Relaxed surfaces of Mn7Al7Ni2 (P4/mmm)

Miller indices refer to the conventional cell with roughly a = 2.8 Å, c = 26.9 Å. A slab's termination, or an adsorbate's site, needn't be the most stable one. Unless it was free, the lattice is the bulk crystal's, which may come from another functional.

A (108) slab (28 Al, 28 Mn and 8 Ni atoms, net moment 8 μB), relaxed in RPBE:
64
Lattice="2.789 0 0 0 35.0762 0 0 0 21.0384" pbc="T T F"
Al 0 12.871 6.919
Al 0 8.779 7.062
Al 0 17.342 7.116
Ni 1.394 10.831 7.155
Mn 1.394 15.077 7.185
Al 0 21.849 7.216
Mn 1.394 28.447 7.177
Al 0 30.72 7.182
Mn 1.394 19.585 7.312
Mn 1.394 24.084 7.346
Mn 0 26.295 7.313
Al 0 0.174 7.364
Al 0 4.662 7.358
Ni 1.394 6.741 7.386
Mn 1.394 32.959 7.403
Mn 1.394 2.414 7.565
Al 0 11.082 9.157
Mn 1.394 13.305 9.244
Ni 1.394 8.992 9.259
Al 0 6.923 9.375
Al 0 15.572 9.362
Mn 1.394 17.813 9.446
Mn 1.394 26.609 9.375
Al 0 28.866 9.384
Al 0 20.08 9.496
Mn 1.394 22.289 9.49
Mn 0 24.446 9.469
Mn 1.394 31.128 9.487
Ni 1.394 4.862 9.592
Al 0 33.409 9.592
Mn 1.394 0.57 9.686
Al 0 2.799 9.718
Al 0 9.215 11.32
Ni 1.394 7.152 11.446
Mn 1.394 11.443 11.352
Al 0 13.681 11.446
Mn 1.394 24.801 11.548
Al 0 27.01 11.542
Mn 1.394 15.962 11.552
Mn 0 22.644 11.57
Mn 1.394 29.277 11.592
Al 0 5.09 11.664
Al 0 18.224 11.655
Mn 1.394 20.481 11.664
Al 0 31.518 11.676
Ni 1.394 3.021 11.779
Mn 1.394 33.785 11.794
Al 0 0.932 11.881
Mn 1.394 9.599 13.474
Mn 1.394 14.131 13.635
Ni 1.394 5.272 13.653
Al 0 7.352 13.68
Al 0 11.84 13.674
Mn 0 20.795 13.725
Mn 1.394 23.006 13.692
Mn 1.394 27.505 13.727
Al 0 25.241 13.822
Ni 1.394 1.183 13.884
Al 0 16.369 13.857
Mn 1.394 18.643 13.862
Al 0 29.748 13.922
Mn 1.394 32.013 13.854
Al 0 3.234 13.976
Al 0 34.219 14.12

A (108) slab with H added as an adsorbate (56 Al, 1 H, 56 Mn and 16 Ni atoms, net moment 15.3 μB), relaxed in RPBE with the first 64 atoms held:
129
Lattice="5.5779 0 0 0 35.0762 0 0 0 21.0384" pbc="T T F"
Al 0 12.871 5.669
Al 2.789 12.871 5.669
Al 0 8.779 5.812
Al 2.789 8.779 5.812
Ni 1.394 10.831 5.905
Ni 4.183 10.831 5.905
Mn 1.394 15.077 5.935
Mn 4.183 15.077 5.935
Al 0 17.342 5.866
Al 2.789 17.342 5.866
Mn 1.394 28.447 5.927
Mn 4.183 28.447 5.927
Al 0 30.72 5.932
Al 2.789 30.72 5.932
Al 0 21.849 5.966
Al 2.789 21.849 5.966
Al 0 0.174 6.114
Al 2.789 0.174 6.114
Al 0 4.662 6.108
Al 2.789 4.662 6.108
Ni 1.394 6.741 6.136
Ni 4.183 6.741 6.136
Mn 1.394 19.585 6.062
Mn 4.183 19.585 6.062
Mn 1.394 24.084 6.096
Mn 4.183 24.084 6.096
Mn 0 26.295 6.063
Mn 2.789 26.295 6.063
Mn 1.394 32.959 6.153
Mn 4.183 32.959 6.153
Mn 1.394 2.414 6.315
Mn 4.183 2.414 6.315
Al 0 11.082 7.907
Al 2.789 11.082 7.907
Ni 1.394 8.992 8.009
Ni 4.183 8.992 8.009
Mn 1.394 13.305 7.994
Mn 4.183 13.305 7.994
Al 0 6.923 8.125
Al 2.789 6.923 8.125
Al 0 15.572 8.112
Al 2.789 15.572 8.112
Mn 1.394 26.609 8.125
Mn 4.183 26.609 8.125
Al 0 28.866 8.134
Al 2.789 28.866 8.134
Mn 1.394 17.813 8.196
Mn 4.183 17.813 8.196
Al 0 20.08 8.246
Al 2.789 20.08 8.246
Mn 1.394 22.289 8.24
Mn 4.183 22.289 8.24
Mn 0 24.446 8.219
Mn 2.789 24.446 8.219
Mn 1.394 31.128 8.237
Mn 4.183 31.128 8.237
Ni 1.394 4.862 8.342
Ni 4.183 4.862 8.342
Al 0 33.409 8.342
Al 2.789 33.409 8.342
Mn 1.394 0.57 8.436
Mn 4.183 0.57 8.436
Al 0 2.799 8.468
Al 2.789 2.799 8.468
Al 0 9.217 10.072
Al 2.789 9.216 10.072
Mn 1.395 11.443 10.101
Mn 4.183 11.443 10.101
Ni 1.395 7.154 10.197
Ni 4.183 7.154 10.197
Al 0 13.679 10.199
Al 2.789 13.679 10.198
Mn 1.395 15.961 10.301
Mn 4.183 15.961 10.301
Mn 0 22.618 10.268
Mn 2.789 22.667 10.34
Mn 1.389 24.797 10.309
Mn 4.189 24.797 10.309
Al 0 27.017 10.288
Al 2.789 27.006 10.29
Mn 1.396 29.28 10.342
Mn 4.181 29.28 10.342
Al 0 5.094 10.414
Al 2.789 5.094 10.414
Al 0 18.219 10.396
Al 2.789 18.226 10.403
Mn 1.389 20.484 10.427
Mn 4.189 20.484 10.427
Al 0 31.521 10.426
Al 2.789 31.521 10.427
Ni 1.394 3.025 10.53
Ni 4.183 3.025 10.53
Mn 1.394 33.789 10.546
Mn 4.183 33.789 10.546
Al 0 0.935 10.631
Al 2.789 0.935 10.631
Mn 1.395 9.604 12.223
Mn 4.183 9.604 12.223
Ni 1.394 5.278 12.404
Ni 4.183 5.278 12.404
Al 0 7.359 12.434
Al 2.789 7.359 12.434
Al 0 11.843 12.424
Al 2.789 11.843 12.426
Mn 1.395 14.137 12.389
Mn 4.183 14.137 12.389
Mn 1.371 23.034 12.423
Mn 4.207 23.034 12.423
Mn 0 20.845 12.537
Mn 2.789 20.788 12.471
Mn 1.401 27.52 12.47
Mn 4.177 27.52 12.47
Ni 1.394 1.188 12.634
Ni 4.183 1.188 12.634
Al 0 16.376 12.606
Al 2.789 16.385 12.603
Mn 1.381 18.656 12.602
Mn 4.197 18.656 12.602
Al 2.789 25.244 12.57
Al 0 25.282 12.551
Mn 1.394 32.019 12.604
Mn 4.184 32.019 12.604
Al 0 3.241 12.73
Al 2.789 3.241 12.73
Al 0 29.753 12.672
Al 2.789 29.755 12.677
Al 0 34.225 12.874
Al 2.789 34.225 12.874
H 0 22.484 13.496

A (108) slab with H added as an adsorbate (56 Al, 1 H, 56 Mn and 16 Ni atoms, net moment 15.4 μB), relaxed in RPBE with the first 64 atoms held:
129
Lattice="5.5779 0 0 0 35.0762 0 0 0 21.0384" pbc="T T F"
Al 0 12.871 5.669
Al 2.789 12.871 5.669
Al 0 8.779 5.812
Al 2.789 8.779 5.812
Ni 1.394 10.831 5.905
Ni 4.183 10.831 5.905
Mn 1.394 15.077 5.935
Mn 4.183 15.077 5.935
Al 0 17.342 5.866
Al 2.789 17.342 5.866
Mn 1.394 28.447 5.927
Mn 4.183 28.447 5.927
Al 0 30.72 5.932
Al 2.789 30.72 5.932
Al 0 21.849 5.966
Al 2.789 21.849 5.966
Al 0 0.174 6.114
Al 2.789 0.174 6.114
Al 0 4.662 6.108
Al 2.789 4.662 6.108
Ni 1.394 6.741 6.136
Ni 4.183 6.741 6.136
Mn 1.394 19.585 6.062
Mn 4.183 19.585 6.062
Mn 1.394 24.084 6.096
Mn 4.183 24.084 6.096
Mn 0 26.295 6.063
Mn 2.789 26.295 6.063
Mn 1.394 32.959 6.153
Mn 4.183 32.959 6.153
Mn 1.394 2.414 6.315
Mn 4.183 2.414 6.315
Al 0 11.082 7.907
Al 2.789 11.082 7.907
Ni 1.394 8.992 8.009
Ni 4.183 8.992 8.009
Mn 1.394 13.305 7.994
Mn 4.183 13.305 7.994
Al 0 6.923 8.125
Al 2.789 6.923 8.125
Al 0 15.572 8.112
Al 2.789 15.572 8.112
Mn 1.394 26.609 8.125
Mn 4.183 26.609 8.125
Al 0 28.866 8.134
Al 2.789 28.866 8.134
Mn 1.394 17.813 8.196
Mn 4.183 17.813 8.196
Al 0 20.08 8.246
Al 2.789 20.08 8.246
Mn 1.394 22.289 8.24
Mn 4.183 22.289 8.24
Mn 0 24.446 8.219
Mn 2.789 24.446 8.219
Mn 1.394 31.128 8.237
Mn 4.183 31.128 8.237
Ni 1.394 4.862 8.342
Ni 4.183 4.862 8.342
Al 0 33.409 8.342
Al 2.789 33.409 8.342
Mn 1.394 0.57 8.436
Mn 4.183 0.57 8.436
Al 0 2.799 8.468
Al 2.789 2.799 8.468
Al 0 9.216 10.072
Al 2.789 9.216 10.072
Mn 1.395 11.445 10.102
Mn 4.183 11.445 10.102
Ni 1.394 7.152 10.198
Ni 4.183 7.152 10.198
Al 0 13.684 10.197
Al 2.789 13.682 10.194
Mn 1.395 15.971 10.311
Mn 4.183 15.971 10.311
Mn 0 22.628 10.318
Mn 2.789 22.648 10.316
Mn 1.394 24.801 10.299
Mn 4.184 24.801 10.299
Al 0 27.01 10.292
Al 2.789 27.011 10.292
Mn 1.394 29.276 10.343
Mn 4.184 29.276 10.343
Al 0 5.092 10.414
Al 2.789 5.092 10.414
Al 0 18.224 10.394
Al 2.789 18.233 10.422
Mn 1.391 20.479 10.417
Mn 4.187 20.479 10.417
Al 0 31.517 10.427
Al 2.789 31.518 10.427
Ni 1.394 3.023 10.53
Ni 4.184 3.023 10.53
Mn 1.395 33.786 10.546
Mn 4.183 33.786 10.546
Al 0 0.932 10.631
Al 2.789 0.932 10.631
Mn 1.396 9.602 12.225
Mn 4.182 9.602 12.225
Ni 1.394 5.275 12.404
Ni 4.184 5.275 12.404
Al 0 7.356 12.433
Al 2.789 7.355 12.434
Al 0 11.843 12.425
Al 2.789 11.84 12.427
Mn 1.399 14.131 12.381
Mn 4.179 14.131 12.381
Mn 2.789 20.756 12.444
Mn 1.4 23.007 12.431
Mn 4.178 23.007 12.431
Mn 0 20.825 12.534
Mn 1.394 27.505 12.476
Mn 4.184 27.505 12.476
Ni 1.394 1.185 12.634
Ni 4.183 1.185 12.634
Al 0 16.343 12.603
Al 2.789 16.38 12.617
Mn 1.367 18.618 12.603
Mn 4.211 18.618 12.603
Al 0 25.239 12.575
Al 2.789 25.243 12.574
Mn 1.394 32.012 12.606
Mn 4.184 32.012 12.606
Al 0 3.237 12.729
Al 2.789 3.237 12.729
Al 0 29.746 12.675
Al 2.789 29.746 12.674
Al 0 34.221 12.873
Al 2.789 34.221 12.872
H 0 19.129 13.617

A (108) slab with N added as an adsorbate (56 Al, 56 Mn, 1 N and 16 Ni atoms, net moment 15.6 μB), relaxed in RPBE with the first 64 atoms held:
129
Lattice="5.5779 0 0 0 35.0762 0 0 0 21.0384" pbc="T T F"
Al 0 12.871 5.669
Al 2.789 12.871 5.669
Al 0 8.779 5.812
Al 2.789 8.779 5.812
Ni 1.394 10.831 5.905
Ni 4.183 10.831 5.905
Mn 1.394 15.077 5.935
Mn 4.183 15.077 5.935
Al 0 17.342 5.866
Al 2.789 17.342 5.866
Mn 1.394 28.447 5.927
Mn 4.183 28.447 5.927
Al 0 30.72 5.932
Al 2.789 30.72 5.932
Al 0 21.849 5.966
Al 2.789 21.849 5.966
Al 0 0.174 6.114
Al 2.789 0.174 6.114
Al 0 4.662 6.108
Al 2.789 4.662 6.108
Ni 1.394 6.741 6.136
Ni 4.183 6.741 6.136
Mn 1.394 19.585 6.062
Mn 4.183 19.585 6.062
Mn 1.394 24.084 6.096
Mn 4.183 24.084 6.096
Mn 0 26.295 6.063
Mn 2.789 26.295 6.063
Mn 1.394 32.959 6.153
Mn 4.183 32.959 6.153
Mn 1.394 2.414 6.315
Mn 4.183 2.414 6.315
Al 0 11.082 7.907
Al 2.789 11.082 7.907
Ni 1.394 8.992 8.009
Ni 4.183 8.992 8.009
Mn 1.394 13.305 7.994
Mn 4.183 13.305 7.994
Al 0 6.923 8.125
Al 2.789 6.923 8.125
Al 0 15.572 8.112
Al 2.789 15.572 8.112
Mn 1.394 26.609 8.125
Mn 4.183 26.609 8.125
Al 0 28.866 8.134
Al 2.789 28.866 8.134
Mn 1.394 17.813 8.196
Mn 4.183 17.813 8.196
Al 0 20.08 8.246
Al 2.789 20.08 8.246
Mn 1.394 22.289 8.24
Mn 4.183 22.289 8.24
Mn 0 24.446 8.219
Mn 2.789 24.446 8.219
Mn 1.394 31.128 8.237
Mn 4.183 31.128 8.237
Ni 1.394 4.862 8.342
Ni 4.183 4.862 8.342
Al 0 33.409 8.342
Al 2.789 33.409 8.342
Mn 1.394 0.57 8.436
Mn 4.183 0.57 8.436
Al 0 2.799 8.468
Al 2.789 2.799 8.468
Al 0 9.216 10.072
Al 2.789 9.216 10.071
Mn 1.394 11.444 10.103
Mn 4.184 11.444 10.103
Ni 1.395 7.153 10.198
Ni 4.183 7.153 10.198
Al 0 13.681 10.195
Al 2.789 13.677 10.187
Mn 1.402 15.967 10.311
Mn 4.176 15.967 10.311
Mn 0 22.631 10.323
Mn 2.789 22.649 10.316
Mn 1.393 24.81 10.298
Mn 4.185 24.81 10.298
Al 0 27.019 10.292
Al 2.789 27.017 10.292
Mn 1.395 29.284 10.342
Mn 4.183 29.284 10.342
Al 0 5.093 10.414
Al 2.789 5.093 10.414
Al 0 18.209 10.393
Al 2.789 18.238 10.421
Mn 1.377 20.48 10.413
Mn 4.2 20.48 10.413
Al 0 31.523 10.427
Al 2.789 31.523 10.427
Ni 1.394 3.024 10.529
Ni 4.183 3.024 10.529
Mn 1.394 33.789 10.546
Mn 4.184 33.789 10.546
Al 0 0.934 10.631
Al 2.789 0.934 10.631
Mn 1.395 9.596 12.224
Mn 4.183 9.596 12.224
Ni 1.394 5.274 12.403
Ni 4.184 5.274 12.403
Al 0 7.354 12.435
Al 2.789 7.353 12.435
Al 0 11.835 12.424
Al 2.789 11.829 12.427
Mn 1.405 14.114 12.372
Mn 4.173 14.114 12.372
Mn 2.789 20.765 12.432
Mn 1.387 23.029 12.421
Mn 4.191 23.029 12.421
Mn 0 20.892 12.461
Mn 1.395 27.519 12.473
Mn 4.183 27.519 12.473
Ni 1.395 1.187 12.634
Ni 4.183 1.187 12.634
Al 0 16.304 12.581
Al 2.789 16.363 12.644
Mn 1.343 18.596 12.612
Mn 4.235 18.596 12.612
Al 0 25.263 12.579
Al 2.789 25.26 12.579
Mn 1.394 32.018 12.605
Mn 4.183 32.018 12.605
Al 0 3.238 12.73
Al 2.789 3.238 12.729
Al 0 29.756 12.674
Al 2.789 29.756 12.675
Al 0 34.224 12.874
Al 2.789 34.224 12.874
N 0 19.456 13.526

A (108) slab with N added as an adsorbate (56 Al, 56 Mn, 1 N and 16 Ni atoms, net moment 14.7 μB), relaxed in RPBE with the first 64 atoms held:
129
Lattice="5.5779 0 0 0 35.0762 0 0 0 21.0384" pbc="T T F"
Al 0 12.871 5.669
Al 2.789 12.871 5.669
Al 0 8.779 5.812
Al 2.789 8.779 5.812
Ni 1.394 10.831 5.905
Ni 4.183 10.831 5.905
Mn 1.394 15.077 5.935
Mn 4.183 15.077 5.935
Al 0 17.342 5.866
Al 2.789 17.342 5.866
Mn 1.394 28.447 5.927
Mn 4.183 28.447 5.927
Al 0 30.72 5.932
Al 2.789 30.72 5.932
Al 0 21.849 5.966
Al 2.789 21.849 5.966
Al 0 0.174 6.114
Al 2.789 0.174 6.114
Al 0 4.662 6.108
Al 2.789 4.662 6.108
Ni 1.394 6.741 6.136
Ni 4.183 6.741 6.136
Mn 1.394 19.585 6.062
Mn 4.183 19.585 6.062
Mn 1.394 24.084 6.096
Mn 4.183 24.084 6.096
Mn 0 26.295 6.063
Mn 2.789 26.295 6.063
Mn 1.394 32.959 6.153
Mn 4.183 32.959 6.153
Mn 1.394 2.414 6.315
Mn 4.183 2.414 6.315
Al 0 11.082 7.907
Al 2.789 11.082 7.907
Ni 1.394 8.992 8.009
Ni 4.183 8.992 8.009
Mn 1.394 13.305 7.994
Mn 4.183 13.305 7.994
Al 0 6.923 8.125
Al 2.789 6.923 8.125
Al 0 15.572 8.112
Al 2.789 15.572 8.112
Mn 1.394 26.609 8.125
Mn 4.183 26.609 8.125
Al 0 28.866 8.134
Al 2.789 28.866 8.134
Mn 1.394 17.813 8.196
Mn 4.183 17.813 8.196
Al 0 20.08 8.246
Al 2.789 20.08 8.246
Mn 1.394 22.289 8.24
Mn 4.183 22.289 8.24
Mn 0 24.446 8.219
Mn 2.789 24.446 8.219
Mn 1.394 31.128 8.237
Mn 4.183 31.128 8.237
Ni 1.394 4.862 8.342
Ni 4.183 4.862 8.342
Al 0 33.409 8.342
Al 2.789 33.409 8.342
Mn 1.394 0.57 8.436
Mn 4.183 0.57 8.436
Al 0 2.799 8.468
Al 2.789 2.799 8.468
Al 0 9.221 10.071
Al 2.789 9.221 10.072
Mn 1.394 11.449 10.104
Mn 4.184 11.449 10.104
Ni 1.394 7.158 10.197
Ni 4.183 7.158 10.197
Al 0 13.684 10.196
Al 2.789 13.684 10.195
Mn 1.395 15.962 10.3
Mn 4.183 15.962 10.3
Mn 0 22.631 10.291
Mn 2.789 22.639 10.331
Mn 1.398 24.793 10.33
Mn 4.18 24.793 10.33
Al 0 27.019 10.282
Al 2.789 27.009 10.291
Mn 1.395 29.288 10.341
Mn 4.182 29.288 10.341
Al 0 5.099 10.414
Al 2.789 5.099 10.414
Al 0 18.223 10.404
Al 2.789 18.224 10.408
Mn 1.39 20.475 10.417
Mn 4.188 20.475 10.417
Al 0 31.53 10.426
Al 2.789 31.529 10.426
Ni 1.394 3.031 10.529
Ni 4.183 3.031 10.529
Mn 1.395 33.797 10.546
Mn 4.183 33.797 10.546
Al 0 0.941 10.631
Al 2.789 0.941 10.631
Mn 1.394 9.608 12.223
Mn 4.184 9.608 12.223
Ni 1.395 5.285 12.403
Ni 4.183 5.285 12.403
Al 0 7.363 12.434
Al 2.789 7.364 12.434
Al 0 11.845 12.428
Al 2.789 11.845 12.427
Mn 1.395 14.133 12.382
Mn 4.183 14.133 12.382
Mn 0 20.7 12.449
Mn 2.789 20.822 12.433
Mn 1.333 23.074 12.477
Mn 4.245 23.074 12.477
Al 0 25.338 12.541
Mn 1.403 27.55 12.464
Mn 4.175 27.55 12.464
Ni 1.394 1.198 12.633
Ni 4.184 1.198 12.633
Al 0 16.369 12.61
Al 2.789 16.366 12.606
Mn 1.389 18.649 12.615
Mn 4.189 18.649 12.615
Al 2.789 25.263 12.601
Mn 1.394 32.033 12.602
Mn 4.184 32.033 12.602
Al 0 3.248 12.73
Al 2.789 3.248 12.73
Al 0 29.774 12.67
Al 2.789 29.777 12.679
Al 0 34.236 12.875
Al 2.789 34.236 12.875
N 0 22.226 13.406

A (108) slab (56 Al, 56 Mn and 16 Ni atoms, net moment 16.1 μB), relaxed in RPBE with the first 64 atoms held:
128
Lattice="5.5779 0 0 0 35.0762 0 0 0 21.0384" pbc="T T F"
Al 0 12.871 5.669
Al 2.789 12.871 5.669
Al 0 8.779 5.812
Al 2.789 8.779 5.812
Ni 1.394 10.831 5.905
Ni 4.183 10.831 5.905
Mn 1.394 15.077 5.935
Mn 4.183 15.077 5.935
Al 0 17.342 5.866
Al 2.789 17.342 5.866
Mn 1.394 28.447 5.927
Mn 4.183 28.447 5.927
Al 0 30.72 5.932
Al 2.789 30.72 5.932
Al 0 21.849 5.966
Al 2.789 21.849 5.966
Al 0 0.174 6.114
Al 2.789 0.174 6.114
Al 0 4.662 6.108
Al 2.789 4.662 6.108
Ni 1.394 6.741 6.136
Ni 4.183 6.741 6.136
Mn 1.394 19.585 6.062
Mn 4.183 19.585 6.062
Mn 1.394 24.084 6.096
Mn 4.183 24.084 6.096
Mn 0 26.295 6.063
Mn 2.789 26.295 6.063
Mn 1.394 32.959 6.153
Mn 4.183 32.959 6.153
Mn 1.394 2.414 6.315
Mn 4.183 2.414 6.315
Al 0 11.082 7.907
Al 2.789 11.082 7.907
Ni 1.394 8.992 8.009
Ni 4.183 8.992 8.009
Mn 1.394 13.305 7.994
Mn 4.183 13.305 7.994
Al 0 6.923 8.125
Al 2.789 6.923 8.125
Al 0 15.572 8.112
Al 2.789 15.572 8.112
Mn 1.394 26.609 8.125
Mn 4.183 26.609 8.125
Al 0 28.866 8.134
Al 2.789 28.866 8.134
Mn 1.394 17.813 8.196
Mn 4.183 17.813 8.196
Al 0 20.08 8.246
Al 2.789 20.08 8.246
Mn 1.394 22.289 8.24
Mn 4.183 22.289 8.24
Mn 0 24.446 8.219
Mn 2.789 24.446 8.219
Mn 1.394 31.128 8.237
Mn 4.183 31.128 8.237
Ni 1.394 4.862 8.342
Ni 4.183 4.862 8.342
Al 0 33.409 8.342
Al 2.789 33.409 8.342
Mn 1.394 0.57 8.436
Mn 4.183 0.57 8.436
Al 0 2.799 8.468
Al 2.789 2.799 8.468
Al 0 9.216 10.071
Al 2.789 9.216 10.071
Mn 1.395 11.444 10.102
Mn 4.183 11.444 10.102
Ni 1.394 7.152 10.197
Ni 4.183 7.152 10.197
Al 0 13.681 10.198
Al 2.789 13.68 10.197
Mn 1.395 15.962 10.302
Mn 4.183 15.962 10.302
Mn 0 22.645 10.316
Mn 2.789 22.648 10.319
Mn 1.394 24.803 10.303
Mn 4.184 24.803 10.303
Al 0 27.012 10.292
Al 2.789 27.012 10.292
Mn 1.395 29.278 10.343
Mn 4.183 29.278 10.343
Al 0 5.092 10.414
Al 2.789 5.092 10.414
Al 0 18.223 10.408
Al 2.789 18.225 10.411
Mn 1.394 20.482 10.413
Mn 4.184 20.482 10.413
Al 0 31.518 10.427
Al 2.789 31.518 10.427
Ni 1.395 3.023 10.53
Ni 4.183 3.023 10.53
Mn 1.394 33.786 10.546
Mn 4.183 33.786 10.546
Al 0 0.932 10.631
Al 2.789 0.932 10.631
Mn 1.395 9.599 12.223
Mn 4.183 9.599 12.223
Ni 1.395 5.274 12.405
Ni 4.183 5.274 12.405
Al 0 7.354 12.433
Al 2.789 7.354 12.433
Al 0 11.838 12.424
Al 2.789 11.838 12.426
Mn 1.396 14.128 12.385
Mn 4.182 14.128 12.385
Mn 1.393 23.011 12.446
Mn 4.185 23.011 12.446
Mn 0 20.794 12.473
Mn 2.789 20.799 12.48
Mn 1.395 27.508 12.475
Mn 4.183 27.508 12.475
Ni 1.394 1.185 12.635
Ni 4.184 1.185 12.635
Al 0 16.366 12.606
Al 2.789 16.365 12.607
Mn 1.393 18.644 12.622
Mn 4.185 18.644 12.622
Al 0 25.246 12.578
Al 2.789 25.246 12.577
Mn 1.395 32.013 12.605
Mn 4.183 32.013 12.605
Al 0 3.237 12.729
Al 2.789 3.237 12.729
Al 0 29.748 12.674
Al 2.789 29.748 12.674
Al 0 34.221 12.872
Al 2.789 34.221 12.872
